Relaxed structures from a DFT study of Al on Hf's site in a stack of monoclinic HfO2(001) between TaN(001) electrodes

They can include metastable forms and reference structures, such as a clean host or a free molecule. Learned potentials proposed many of the starting structures, and made any amorphous part.

A periodic cell (AlHf59N65O120Ta65), relaxed in r2SCAN:
310
Lattice="11.465 0 0 0.1213 11.555 0 -0.4724 -0.1275 27.6599" pbc="T T T"
Ta 7.626 6.81 0.043
Ta 2.678 10.231 0.024
Ta 11.311 0.133 0.075
Ta 8.779 2.342 0.06
Ta 1.736 3.243 0.089
Ta 5.956 3.816 0.098
Ta 10.232 4.72 0.145
N 0.935 5.25 0.144
Ta 0.94 7.469 0.132
Ta 9.68 9.336 0.095
N 9.229 11.548 0.1
N 8.092 4.448 0.167
Ta 3.123 5.788 0.204
N 3.07 7.988 0.23
Ta 6.162 1.703 1.975
Ta 5.776 6.448 2.026
Ta 9.941 7.375 2.025
Ta 0.271 9.783 2.04
Ta 4.583 10.767 2.032
Ta 2.123 0.724 2.133
Ta 10.677 2.707 2.061
N 7.94 6.638 2.148
N 6.884 11.135 2.134
Ta 9.221 0.093 2.221
N 11.366 0.533 2.162
N 8.369 2.068 2.193
N 1.439 3.058 2.203
Ta 3.579 3.746 2.184
N 5.978 4.015 2.211
N 10.33 5.018 2.23
N 3.856 5.853 2.228
N 5.117 8.572 2.155
Ta 7.372 8.867 2.174
N 2.454 10.017 2.194
N 4.074 1.485 2.305
Ta 8.206 4.222 2.333
Ta 1.125 5.316 2.293
N 0.581 7.588 2.297
Ta 2.747 7.719 2.266
N 9.486 9.538 2.301
N 7.43 9.277 4.245
N 4.613 10.544 4.231
N 1.911 1.015 4.309
N 6.318 1.847 4.276
N 10.908 2.629 4.323
N 3.898 3.564 4.324
Ta 6.177 3.969 4.331
Ta 10.108 4.561 4.306
N 8.05 5.029 4.281
N 0.637 5.2 4.344
N 5.56 6.267 4.273
Ta 7.752 7.045 4.255
N 9.971 7.397 4.281
Ta 5.314 8.452 4.329
N 0.417 9.788 4.258
N 8.74 0.064 4.403
Ta 11.11 0.478 4.362
Ta 8.529 2.197 4.394
Ta 1.69 3.309 4.365
Ta 3.321 5.817 4.362
N 2.975 8.075 4.401
Ta 9.72 9.64 4.423
Ta 2.514 10.389 4.358
Ta 6.659 11.252 4.432
Ta 4.192 1.238 4.506
Ta 0.756 7.367 4.459
Ta 8.136 4.314 6.273
N 8.024 6.755 6.336
Ta 7.236 8.86 6.335
N 10.311 4.711 6.439
Ta 1.016 5.232 6.443
Ta 10.141 6.941 6.446
Ta 0.114 10.1 6.449
N 0.139 0.717 6.486
Ta 2.27 0.851 6.5
N 1.451 3.078 6.501
Ta 3.583 3.909 6.478
N 5.934 4.091 6.495
N 3.764 6.047 6.501
Ta 5.788 6.405 6.47
Ta 2.663 7.837 6.518
N 0.54 8.046 6.493
N 4.962 8.503 6.478
N 9.451 9.352 6.524
N 2.435 10.158 6.489
Ta 4.7 10.654 6.491
N 7.011 11.048 6.537
Ta 8.973 0.067 6.606
Ta 6.235 1.626 6.57
N 4.144 1.91 6.606
Ta 10.527 2.531 6.552
N 8.31 2.253 6.673
Ta 7.76 6.681 8.356
N 8.064 4.526 8.497
Ta 3.007 5.888 8.549
Ta 0.536 7.246 8.502
N 7.385 8.868 8.542
Ta 11.122 0.581 8.568
Ta 4.302 0.909 8.583
Ta 1.927 3.249 8.594
N 3.879 3.891 8.63
Ta 5.936 4.406 8.576
Ta 10.126 5.01 8.563
N 9.863 7.232 8.553
Ta 5.424 8.385 8.561
Ta 9.572 9.532 8.623
N 0.11 9.866 8.611
Ta 2.101 10.393 8.587
N 4.708 10.371 8.634
N 2.059 1.037 8.663
N 5.474 6.353 8.671
Ta 6.909 11.094 8.662
N 6.258 1.768 8.838
Ta 8.413 1.992 8.762
N 10.416 2.791 8.806
N 0.907 5.109 8.751
N 2.56 8.138 8.777
N 8.955 0.026 8.977
O -0.032 1.302 10.636
O 9.974 5.101 10.608
O 0.317 7.434 10.625
O 5.401 8.11 10.648
O 9.429 8.942 10.618
O 1.734 10.197 10.611
O 4.235 0.099 10.694
O 2.426 3.056 10.676
O 2.983 6.151 10.681
O 6.89 10.677 10.653
O 6.323 4.838 10.829
Hf 2.171 8.113 10.858
Hf 10.512 3.166 11.096
Al 6.092 6.587 11.447
Hf 3.458 1.619 11.595
Hf 7.073 3.124 11.578
Hf 5.118 9.961 11.578
Hf 9.916 7.017 11.655
O 7.755 7.001 11.904
Hf 8.424 10.127 11.873
Hf 0.554 11.362 11.868
Hf 2.525 4.683 11.971
O 5.296 2.33 12.078
O 0.518 4.27 12.226
O 3.382 9.004 12.233
O 10.038 11.224 12.212
O 9.099 2.875 12.593
O 2.199 0.448 12.735
O 4.303 4.911 12.948
O 6.694 9.55 12.911
O 7.658 0.363 13.094
O 5.545 7.081 13.099
O 0.891 9.72 13.146
O 2.997 2.84 13.244
O 9.78 5.507 13.194
O 9.191 8.561 13.267
O 4.648 10.867 13.409
O -0.049 1.272 13.482
O 6.886 3.74 13.522
O 2.134 6.077 13.457
Hf 7.284 7.764 13.941
Hf 9.431 0.882 13.969
Hf 0.193 5.543 13.987
Hf 2.77 10.082 13.97
Hf 4.914 3.26 14.084
Hf 8.667 4.254 14.387
Hf 4.042 6.448 14.365
Hf 10.985 8.806 14.371
Hf 6.416 11.154 14.435
Hf 1.621 1.866 14.453
O 3.246 8.328 14.812
O 10.051 10.674 14.809
O 5.442 1.444 14.851
O 0.813 3.709 14.865
O 7.772 6.05 14.863
O 9.507 2.522 15.337
O 2.598 0.198 15.368
O 0.381 7.142 15.368
O 7.315 9.434 15.38
O 4.987 4.834 15.456
O 7.954 0.469 15.701
O 10.304 5.054 15.709
O 5.747 7.377 15.68
O 1.23 9.671 15.671
O 3.445 2.765 15.769
O 7.54 3.884 16.223
O 2.951 6.141 16.186
O 9.853 8.48 16.172
O 5.286 10.785 16.195
O 0.636 1.56 16.27
Hf 4.317 1.077 16.642
Hf -0.247 3.387 16.644
Hf 6.633 5.704 16.636
Hf 2.091 7.986 16.583
Hf 8.988 10.326 16.597
Hf 8.022 2.1 17.045
Hf 10.354 6.707 17.022
Hf 5.84 8.998 17.006
Hf 1.277 11.291 17.022
Hf 3.476 4.4 17.092
O 3.822 8.667 17.436
O 10.73 11.053 17.393
O 6.035 1.723 17.522
O 1.481 4.027 17.513
O 8.366 6.367 17.461
O 3.025 0.06 17.997
O 9.919 2.354 18.025
O 0.785 6.982 17.968
O 7.703 9.295 17.971
O 5.374 4.68 18.073
O 1.54 9.435 18.231
O 8.334 0.217 18.279
O 10.665 4.806 18.309
O 6.108 7.135 18.338
O 3.79 2.538 18.397
O 5.444 10.107 18.84
O 0.785 0.78 18.94
O 7.67 3.137 18.913
O 3.1 5.473 18.882
O 9.998 7.655 18.881
Hf 10.242 0.475 19.23
Hf 3.447 9.748 19.183
Hf 5.67 2.823 19.336
Hf 1.083 5.144 19.277
Hf 8.001 7.4 19.258
Hf 0.277 8.413 19.597
Hf 7.162 10.798 19.606
Hf 2.484 1.574 19.721
Hf 9.421 3.802 19.685
Hf 4.839 6.098 19.716
O 10.61 10.105 19.853
O 8.489 5.599 20.127
O 3.994 7.951 20.085
O 6.229 1.088 20.229
O 1.597 3.408 20.217
O 8.008 9.104 20.515
O 1.196 6.781 20.552
O 3.535 11.432 20.595
O 10.307 2.129 20.683
O 5.729 4.436 20.713
O 1.974 9.351 20.75
O 8.734 0.087 20.873
O 11.005 4.718 20.922
O 6.544 6.971 21.023
O 4.217 2.431 21.087
O 3.652 5.746 21.516
O 10.71 8.098 21.534
O 6.11 10.518 21.482
O 1.524 1.305 21.562
O 8.289 3.423 21.649
Hf 2.768 7.603 21.77
Hf 9.725 9.84 21.755
Hf 0.445 3.047 21.942
Hf 7.42 5.23 21.922
Hf 5.132 0.79 22.029
O 0.05 10.843 22.149
Hf 2.138 10.967 22.115
Hf 6.462 8.717 22.165
Hf 8.734 1.554 22.274
Hf 10.857 6.261 22.44
Hf 4.237 4.108 22.498
O 4.531 8.151 22.761
O 8.912 6.001 23.008
O 8.317 8.89 23
O 6.848 1.34 23.099
O 2.273 3.397 23.087
O 1.511 6.675 23.207
O 2.29 9.102 23.245
O 4 11.171 23.198
O 5.934 5.04 23.309
O 10.457 1.996 23.373
O 0.003 4.483 23.402
O 9.187 11.278 23.447
O 4.555 2.211 23.739
Hf -0.374 -0.077 24.094
O 1.587 0.426 24.056
O 6.154 9.457 24.087
O 10.836 7.076 24.324
O 3.595 5.063 24.374
Hf 4.104 9.382 24.395
O -0.291 9.615 24.508
Hf 1.602 5.017 24.569
Hf 7.954 10.116 24.649
Hf 2.722 1.884 24.7
Hf 1.078 8.26 24.714
Hf 6.133 1.851 25.209
Hf 5.312 5.795 25.314
Hf 9.216 6.704 25.42
Hf 10.199 2.75 25.502
O 1.227 3.122 25.532
O 8.225 2.258 25.564
O 7.214 6.441 25.561
O 4.571 7.773 25.559
O 6.756 11.412 25.619
O 5.738 3.801 25.72
O 9.827 4.744 25.684
O 8.921 8.819 25.711
O 2.423 9.544 25.667
O 10.635 0.685 25.815
O 1.494 6.56 25.915
N -0.002 9.436 27.431
N 6.078 1.659 27.46
N 5.025 5.888 27.499
N 9.474 6.869 27.53
N 4.308 10.459 27.464
N 1.538 0.801 27.621
Ta 3.787 1.216 27.599
N 10.525 2.543 27.571
N 6.88 8.9 27.638
N 3.369 3.463 27.655
Ta 4.811 8.127 27.652
Ta 6.255 11.092 27.652

A periodic cell (AlHf59N65O120Ta65), relaxed in r2SCAN:
310
Lattice="11.465 0 0 0.1213 11.555 0 -0.4724 -0.1275 27.6599" pbc="T T T"
Ta 7.627 6.792 0.045
N 7.37 9.017 0.001
Ta 2.682 10.226 0.013
Ta 11.313 0.133 0.076
Ta 8.78 2.352 0.053
Ta 1.742 3.248 0.08
Ta 5.955 3.821 0.094
Ta 10.239 4.714 0.14
N 0.937 5.249 0.141
Ta 0.934 7.471 0.124
Ta 9.68 9.336 0.101
N 9.221 11.542 0.096
N 8.096 4.452 0.166
Ta 3.123 5.791 0.193
N 3.074 7.984 0.223
Ta 6.179 1.706 1.967
Ta 5.796 6.438 2.023
Ta 9.956 7.37 2.027
Ta 0.281 9.789 2.032
Ta 4.587 10.766 2.016
Ta 2.129 0.727 2.118
Ta 10.679 2.706 2.056
N 5.125 8.568 2.148
N 6.892 11.135 2.132
Ta 9.226 0.08 2.208
N 11.37 0.538 2.168
N 8.383 2.07 2.189
N 1.448 3.062 2.189
Ta 3.588 3.754 2.173
N 5.988 4.022 2.207
N 10.339 5.014 2.226
N 3.868 5.86 2.213
N 7.956 6.658 2.165
Ta 7.364 8.867 2.2
N 2.464 10.017 2.171
N 4.085 1.493 2.276
Ta 8.213 4.231 2.337
Ta 1.131 5.321 2.291
N 0.589 7.595 2.296
Ta 2.748 7.714 2.257
N 9.496 9.527 2.306
N 4.644 10.559 4.195
N 1.93 1.027 4.286
N 6.332 1.863 4.252
N 10.92 2.632 4.318
N 3.919 3.583 4.303
Ta 6.196 3.982 4.335
Ta 10.119 4.566 4.302
N 8.065 5.04 4.287
N 0.643 5.212 4.337
Ta 3.345 5.823 4.342
N 5.58 6.275 4.279
Ta 7.787 7.052 4.296
N 9.987 7.357 4.321
Ta 5.337 8.456 4.315
N 7.447 9.283 4.265
N 0.431 9.789 4.252
Ta 2.535 10.399 4.322
N 8.765 0.067 4.394
Ta 11.117 0.47 4.367
Ta 8.542 2.208 4.394
Ta 1.701 3.315 4.35
N 3.006 8.089 4.358
Ta 9.732 9.629 4.426
Ta 6.687 11.268 4.445
Ta 4.211 1.254 4.468
Ta 0.746 7.375 4.47
Ta 8.161 4.337 6.279
Ta 7.275 8.839 6.345
Ta 3.598 3.925 6.448
N 10.34 4.694 6.434
Ta 1.029 5.226 6.425
N 8.018 6.713 6.422
Ta 0.132 10.105 6.444
N 0.198 0.706 6.468
Ta 2.308 0.873 6.462
Ta 6.26 1.637 6.538
Ta 10.557 2.498 6.533
N 1.472 3.077 6.483
N 5.97 4.122 6.504
N 3.794 6.059 6.471
Ta 5.825 6.431 6.498
Ta 10.117 6.958 6.542
Ta 2.687 7.835 6.456
N 0.556 8.049 6.504
N 4.992 8.523 6.47
N 9.474 9.333 6.534
N 2.456 10.179 6.454
Ta 4.724 10.687 6.451
Ta 8.97 0.07 6.598
N 4.177 1.945 6.551
N 7.014 11.041 6.552
N 8.335 2.257 6.663
Ta 11.165 0.577 8.544
Ta 4.32 0.974 8.533
N 8.103 4.512 8.501
Ta 10.149 4.975 8.539
Ta 3.067 5.863 8.516
Ta 0.671 7.237 8.48
Ta 5.375 8.412 8.535
N 4.704 10.45 8.534
N 2.072 1.04 8.634
Ta 1.932 3.241 8.566
N 3.892 3.847 8.602
Ta 5.974 4.405 8.62
Ta 7.745 6.702 8.582
N 2.651 8.126 8.625
N 7.37 8.891 8.552
Ta 9.616 9.625 8.607
N 0.166 9.888 8.614
Ta 2.165 10.414 8.555
N 0.96 5.101 8.726
N 5.469 6.358 8.715
N 9.938 7.201 8.733
Ta 6.887 11.111 8.652
N 6.292 1.77 8.793
Ta 8.425 1.99 8.753
N 10.476 2.763 8.793
N 8.952 0.038 8.958
O 4.706 8.454 10.441
O 0.011 1.218 10.638
O 10.104 4.997 10.623
O 3.016 6.079 10.642
O 0.573 7.504 10.575
O 9.512 9.095 10.639
O 1.869 10.179 10.603
O 4.251 0.145 10.663
O 2.422 3.047 10.678
O 6.29 4.414 10.722
O 7.896 6.774 10.729
O 6.845 10.639 10.659
Hf 2.549 8.135 10.755
Hf 10.513 3.043 11.039
Hf 10.037 7.059 10.961
Hf 3.426 1.596 11.628
Hf 5.054 10.034 11.611
Hf 7.188 2.948 11.801
Al 6.902 5.756 11.807
Hf 2.563 4.66 11.949
Hf 8.364 10.165 11.912
Hf 0.552 11.255 11.861
O 5.225 2.288 12.19
O 10.005 11.243 12.238
O 0.533 4.319 12.293
O 3.369 8.964 12.414
O 2.159 0.385 12.749
O 9.232 2.847 12.717
O 6.594 9.523 12.95
O 4.334 4.876 12.98
O 5.953 6.857 12.981
O 10.728 6.899 12.981
O 7.615 0.366 13.113
O 0.799 9.631 13.167
O 2.917 2.823 13.261
O 8.962 8.647 13.289
O -0.053 1.184 13.526
O 2.217 6.093 13.474
O 4.572 10.913 13.459
O 6.876 3.194 13.863
Hf 9.427 0.867 14.002
Hf 0.378 5.512 13.989
Hf 2.706 10.042 14.03
Hf 4.834 3.183 14.138
Hf 7.266 7.866 14.145
Hf 4.168 6.448 14.335
Hf 10.829 8.714 14.295
Hf 8.501 4.192 14.402
Hf 1.59 1.817 14.476
Hf 6.334 11.169 14.474
O 10.04 10.614 14.826
O 5.322 1.37 14.934
O 0.82 3.676 14.884
O 7.842 6.064 14.875
O 3.309 8.314 14.87
O 2.564 0.198 15.422
O 9.492 2.495 15.398
O 0.394 7.169 15.361
O 5.034 4.831 15.452
O 10.286 5.068 15.527
O 7.239 9.482 15.464
O 7.944 0.448 15.719
O 5.754 7.378 15.672
O 1.239 9.656 15.683
O 3.42 2.772 15.796
O 2.979 6.116 16.113
O 9.756 8.421 16.101
O 0.6 1.554 16.308
O 7.573 3.91 16.296
O 5.228 10.768 16.253
Hf 11.166 3.377 16.609
Hf 2.09 7.965 16.57
Hf 8.975 10.319 16.62
Hf 4.273 1.068 16.704
Hf 6.626 5.685 16.682
Hf 10.342 6.672 16.982
Hf 1.255 11.271 17.045
Hf 8.016 2.075 17.077
Hf 3.451 4.407 17.093
Hf 5.797 9.01 17.078
O 10.709 11.024 17.408
O 6.02 1.719 17.538
O 1.453 4.043 17.49
O 8.358 6.364 17.463
O 3.808 8.623 17.488
O 0.766 6.952 17.94
O 2.993 0.033 18.041
O 7.689 9.29 18
O 9.91 2.339 18.053
O 5.357 4.673 18.081
O 10.618 4.804 18.24
O 1.524 9.412 18.238
O 8.32 0.211 18.294
O 6.104 7.12 18.345
O 3.768 2.523 18.411
O 9.991 7.661 18.831
O 7.653 3.12 18.934
O 3.079 5.478 18.87
O 5.426 10.094 18.88
O 0.767 0.754 18.967
Hf 3.415 9.733 19.215
Hf 10.231 0.465 19.258
Hf 1.058 5.137 19.255
Hf 8.002 7.397 19.265
Hf 5.651 2.809 19.353
Hf 0.259 8.398 19.59
Hf 7.157 10.789 19.638
Hf 2.467 1.56 19.742
Hf 9.407 3.789 19.686
Hf 4.82 6.09 19.733
O 10.592 10.089 19.862
O 8.482 5.594 20.119
O 3.989 7.943 20.107
O 6.213 1.075 20.239
O 1.578 3.399 20.2
O 1.197 6.776 20.528
O 8.005 9.091 20.532
O 3.526 11.418 20.62
O 10.296 2.12 20.693
O 5.716 4.428 20.715
O 1.955 9.343 20.76
O 8.724 0.077 20.886
O 10.993 4.716 20.89
O 6.533 6.962 21.025
O 4.205 2.422 21.093
O 3.639 5.735 21.515
O 10.695 8.079 21.519
O 6.112 10.512 21.508
O 1.522 1.307 21.58
O 8.284 3.419 21.642
Hf 2.754 7.593 21.78
Hf 9.725 9.828 21.774
Hf 0.439 3.047 21.939
Hf 7.404 5.221 21.921
Hf 5.12 0.784 22.047
O 0.041 10.856 22.139
Hf 2.128 10.96 22.134
Hf 6.456 8.704 22.183
Hf 8.726 1.552 22.286
Hf 10.831 6.25 22.443
Hf 4.223 4.1 22.513
O 4.52 8.142 22.77
O 8.896 5.991 22.995
O 8.314 8.879 23.012
O 6.837 1.348 23.099
O 2.261 3.403 23.083
O 1.494 6.672 23.203
O 2.282 9.097 23.247
O 3.994 11.165 23.215
O 5.924 5.034 23.307
O 10.454 1.993 23.373
O -0.007 4.483 23.384
O 9.174 11.278 23.451
O 4.54 2.207 23.744
Hf -0.385 -0.074 24.094
O 1.579 0.414 24.066
O 6.151 9.441 24.101
O 10.819 7.068 24.317
O 3.586 5.065 24.377
Hf 4.096 9.375 24.408
O 11.148 9.603 24.456
Hf 1.593 5.014 24.569
Hf 2.713 1.873 24.718
Hf 1.057 8.258 24.711
Hf 7.951 10.108 24.659
Hf 6.129 1.851 25.215
Hf 5.311 5.797 25.322
Hf 9.216 6.704 25.445
Hf 10.197 2.745 25.513
O 1.212 3.12 25.523
O 8.221 2.257 25.559
O 7.216 6.436 25.56
O 4.567 7.771 25.564
O 6.755 11.411 25.611
O 5.737 3.803 25.714
O 9.837 4.744 25.679
O 8.923 8.817 25.721
O 2.405 9.538 25.66
O 10.622 0.674 25.813
O 1.481 6.562 25.909
N -0.002 9.435 27.418
N 4.316 10.449 27.443
N 6.082 1.664 27.453
N 5.02 5.884 27.496
N 9.482 6.869 27.545
N 1.539 0.793 27.604
Ta 3.793 1.207 27.587
N 10.533 2.529 27.575
N 3.375 3.459 27.647
Ta 6.262 11.1 27.649
Ta 4.832 8.123 27.655

A periodic cell (Hf60N65O120Ta65), relaxed in r2SCAN:
310
Lattice="11.465 0 0 0.1213 11.555 0 -0.4724 -0.1275 27.6599" pbc="T T T"
N 3.853 3.559 0.008
Ta 5.31 8.227 0.004
N 7.376 8.998 0.026
Ta 2.681 10.198 0.035
Ta 6.742 11.196 0.01
Ta 11.339 0.105 0.089
Ta 8.79 2.334 0.06
Ta 1.753 3.223 0.103
Ta 5.956 3.796 0.114
Ta 10.249 4.678 0.145
Ta 7.624 6.771 0.059
Ta 0.951 7.443 0.141
Ta 9.694 9.313 0.12
N 9.24 11.514 0.11
N 8.099 4.428 0.181
N 0.953 5.221 0.158
Ta 3.144 5.761 0.226
N 3.092 7.956 0.236
Ta 6.189 1.677 1.985
Ta 5.806 6.418 2.037
Ta 9.965 7.341 2.045
Ta 0.287 9.757 2.046
Ta 4.606 10.737 2.038
Ta 2.142 0.701 2.143
Ta 10.687 2.676 2.071
N 6.906 11.102 2.148
Ta 9.241 0.054 2.221
N 11.385 0.513 2.18
N 8.394 2.039 2.195
N 1.461 3.03 2.207
Ta 3.604 3.725 2.198
N 5.992 3.99 2.231
N 10.351 4.982 2.234
N 7.967 6.621 2.18
N 5.135 8.539 2.17
Ta 7.37 8.832 2.222
N 2.475 9.99 2.184
N 4.098 1.465 2.305
Ta 1.146 5.295 2.309
N 3.881 5.838 2.251
N 0.597 7.565 2.318
Ta 2.76 7.692 2.272
N 9.5 9.495 2.317
Ta 8.217 4.208 2.351
N 4.644 10.51 4.229
N 1.946 1 4.319
N 6.353 1.812 4.301
N 10.921 2.604 4.329
N 3.928 3.543 4.337
Ta 10.121 4.54 4.308
N 8.066 5.015 4.3
Ta 7.784 7.025 4.312
N 7.461 9.254 4.285
N 0.44 9.765 4.26
Ta 2.544 10.374 4.326
N 8.766 0.042 4.403
Ta 11.128 0.445 4.378
Ta 8.551 2.188 4.401
Ta 1.713 3.298 4.362
Ta 6.206 3.939 4.354
N 0.636 5.174 4.358
Ta 3.367 5.796 4.376
N 5.609 6.24 4.356
N 9.992 7.305 4.352
N 3.004 8.05 4.386
Ta 5.355 8.414 4.352
Ta 9.743 9.607 4.428
Ta 6.681 11.223 4.438
Ta 4.225 1.21 4.507
Ta 0.756 7.331 4.484
Ta 8.178 4.324 6.29
N 10.351 4.681 6.443
Ta 1.035 5.207 6.45
Ta 7.272 8.794 6.363
Ta 0.134 10.076 6.446
N 2.467 10.142 6.447
N 0.206 0.67 6.476
Ta 2.304 0.835 6.506
Ta 10.573 2.469 6.543
N 1.466 3.05 6.487
Ta 3.593 3.876 6.485
N 5.987 4.065 6.522
N 3.795 6.013 6.527
N 8.01 6.673 6.456
Ta 2.709 7.822 6.49
N 0.582 8.022 6.502
N 4.996 8.489 6.492
N 9.481 9.294 6.534
Ta 4.727 10.653 6.481
N 7.006 11.004 6.532
Ta 8.97 0.041 6.602
Ta 6.279 1.63 6.603
N 4.186 1.896 6.591
N 8.355 2.227 6.639
Ta 5.81 6.367 6.634
Ta 10.136 6.946 6.567
Ta 11.169 0.546 8.544
N 8.152 4.459 8.517
Ta 3.036 5.848 8.524
Ta 0.667 7.25 8.5
Ta 2.184 10.392 8.541
Ta 4.307 0.945 8.586
Ta 1.913 3.19 8.579
N 3.868 3.824 8.632
Ta 6.034 4.214 8.631
Ta 10.199 4.967 8.552
Ta 7.698 6.634 8.63
Ta 5.408 8.392 8.561
N 7.392 8.882 8.574
Ta 9.614 9.615 8.588
N 0.18 9.841 8.609
N 4.707 10.39 8.598
Ta 6.865 11.126 8.642
N 2.048 1.024 8.676
Ta 8.461 1.982 8.738
N 9.921 7.173 8.746
N 2.71 8.127 8.679
N 10.521 2.739 8.778
N 0.95 5.085 8.783
N 6.292 1.828 8.902
N 5.456 6.244 8.913
N 8.944 0.014 8.959
O 0.529 7.474 10.632
O 5.028 8.269 10.61
O 9.48 9.083 10.639
O 1.777 10.192 10.63
O 4.166 0.074 10.695
O 0.003 1.217 10.653
O 2.322 3.081 10.683
O 10.026 4.991 10.673
O 3.191 6.148 10.697
O 6.823 10.741 10.673
O 6.362 4.247 10.783
Hf 2.409 8.174 10.751
O 7.724 6.757 10.863
Hf 9.938 7.03 10.919
Hf 10.447 3.026 10.964
Hf 5.759 6.239 11.094
Hf 3.376 1.609 11.551
Hf 5.066 10.037 11.64
Hf 7.149 2.635 11.711
Hf 8.383 10.214 11.838
Hf 2.509 4.678 11.91
Hf 0.55 11.284 11.872
O 5.193 2.165 12.186
O 9.991 11.29 12.248
O 0.521 4.396 12.297
O 3.344 9.034 12.348
O 9.16 2.958 12.702
O 4.449 5.003 12.742
O 2.156 0.446 12.76
O 6.669 9.668 12.945
O 7.584 0.616 13.042
O 10.676 6.902 12.994
O 5.678 7.182 13.045
O 2.938 2.946 13.209
O 0.786 9.647 13.183
O 8.939 8.686 13.258
O -0.059 1.249 13.549
O 6.847 3.617 13.511
O 2.24 6.063 13.503
O 4.591 10.911 13.496
Hf 9.448 0.88 13.998
Hf 4.86 3.26 14.026
Hf 0.357 5.538 13.982
Hf 2.704 10.083 14.024
Hf 7.222 7.923 14.101
Hf 4.122 6.516 14.319
Hf 10.789 8.707 14.252
Hf 1.62 1.879 14.463
Hf 8.533 4.163 14.471
Hf 6.362 11.251 14.459
O 7.834 6.06 14.662
O 3.306 8.353 14.849
O 10.024 10.628 14.799
O 5.437 1.521 14.906
O 0.812 3.712 14.885
O 2.593 0.251 15.398
O 9.484 2.508 15.41
O 4.997 4.883 15.359
O 0.393 7.2 15.353
O 7.235 9.514 15.436
O 10.263 5.079 15.523
O 7.962 0.461 15.694
O 3.423 2.812 15.742
O 5.791 7.4 15.691
O 1.278 9.71 15.686
O 2.987 6.177 16.149
O 9.754 8.44 16.08
O 7.498 3.879 16.193
O 5.27 10.852 16.224
O 0.627 1.589 16.293
Hf 11.189 3.398 16.625
Hf 6.597 5.715 16.646
Hf 2.085 8.012 16.579
Hf 8.992 10.33 16.61
Hf 4.281 1.131 16.672
Hf 10.35 6.699 16.975
Hf 1.277 11.309 17.038
Hf 8.019 2.066 17.096
Hf 3.446 4.44 17.064
Hf 5.805 9.063 17.059
O 8.345 6.366 17.387
O 10.721 11.055 17.385
O 6.032 1.724 17.537
O 1.46 4.065 17.481
O 3.818 8.684 17.456
O 0.771 6.983 17.935
O 3.019 0.075 18.016
O 9.919 2.358 18.046
O 5.361 4.704 18.015
O 7.697 9.314 17.977
O 10.627 4.827 18.227
O 1.533 9.442 18.238
O 8.331 0.234 18.281
O 6.107 7.141 18.325
O 3.78 2.555 18.38
O 9.984 7.673 18.803
O 7.655 3.16 18.886
O 3.089 5.477 18.865
O 5.438 10.119 18.865
O 0.781 0.771 18.958
Hf 7.996 7.407 19.245
Hf 3.424 9.757 19.215
Hf 10.249 0.475 19.261
Hf 5.656 2.822 19.344
Hf 1.066 5.153 19.262
Hf 0.264 8.41 19.59
Hf 7.167 10.805 19.639
Hf 2.485 1.58 19.739
Hf 9.415 3.805 19.686
Hf 4.82 6.114 19.721
O 10.594 10.098 19.843
O 8.474 5.605 20.079
O 3.988 7.962 20.086
O 6.231 1.1 20.232
O 1.584 3.411 20.188
O 1.21 6.787 20.518
O 8.01 9.093 20.51
O 3.532 11.427 20.605
O 10.304 2.127 20.68
O 5.72 4.447 20.669
O 1.96 9.351 20.756
O 8.734 0.083 20.878
O 10.995 4.726 20.876
O 6.534 6.975 21.01
O 4.213 2.433 21.077
O 3.654 5.752 21.509
O 10.704 8.086 21.498
O 6.126 10.527 21.495
O 1.537 1.319 21.566
O 8.282 3.422 21.605
Hf 2.759 7.607 21.789
Hf 9.738 9.836 21.775
Hf 0.449 3.055 21.942
Hf 7.395 5.227 21.903
Hf 5.13 0.798 22.053
O 0.048 10.875 22.117
Hf 2.138 10.969 22.134
Hf 6.461 8.717 22.179
Hf 8.733 1.559 22.285
Hf 4.215 4.109 22.523
Hf 10.83 6.261 22.454
O 4.525 8.162 22.757
O 8.895 5.99 22.95
O 8.324 8.891 22.996
O 6.846 1.354 23.093
O 2.264 3.413 23.069
O 1.503 6.688 23.207
O 4.011 11.161 23.198
O 5.931 5.02 23.293
O 2.287 9.109 23.253
O 10.463 2 23.363
O 0.006 4.498 23.369
O 9.179 11.287 23.444
O 4.543 2.204 23.742
Hf -0.377 -0.065 24.086
O 1.59 0.418 24.056
O 6.164 9.436 24.096
O 10.809 7.066 24.319
O 3.594 5.064 24.377
Hf 4.102 9.375 24.422
O 11.142 9.601 24.405
Hf 1.598 5.012 24.578
Hf 2.731 1.864 24.744
Hf 1.053 8.261 24.723
Hf 7.967 10.102 24.665
Hf 6.132 1.832 25.241
Hf 5.323 5.784 25.352
O 1.231 3.118 25.528
Hf 9.231 6.689 25.491
O 8.224 2.228 25.567
Hf 10.2 2.721 25.551
O 7.232 6.411 25.57
O 4.574 7.762 25.559
O 6.763 11.387 25.622
O 5.735 3.783 25.725
O 9.858 4.727 25.68
O 8.927 8.808 25.73
O 2.407 9.531 25.668
O 10.64 0.643 25.818
O 1.474 6.553 25.91
N 0.009 9.404 27.416
N 6.096 1.64 27.471
N 5.021 5.855 27.515
N 4.318 10.415 27.469
N 1.553 0.76 27.62
Ta 3.805 1.179 27.597
N 10.554 2.485 27.602
N 9.488 6.845 27.572
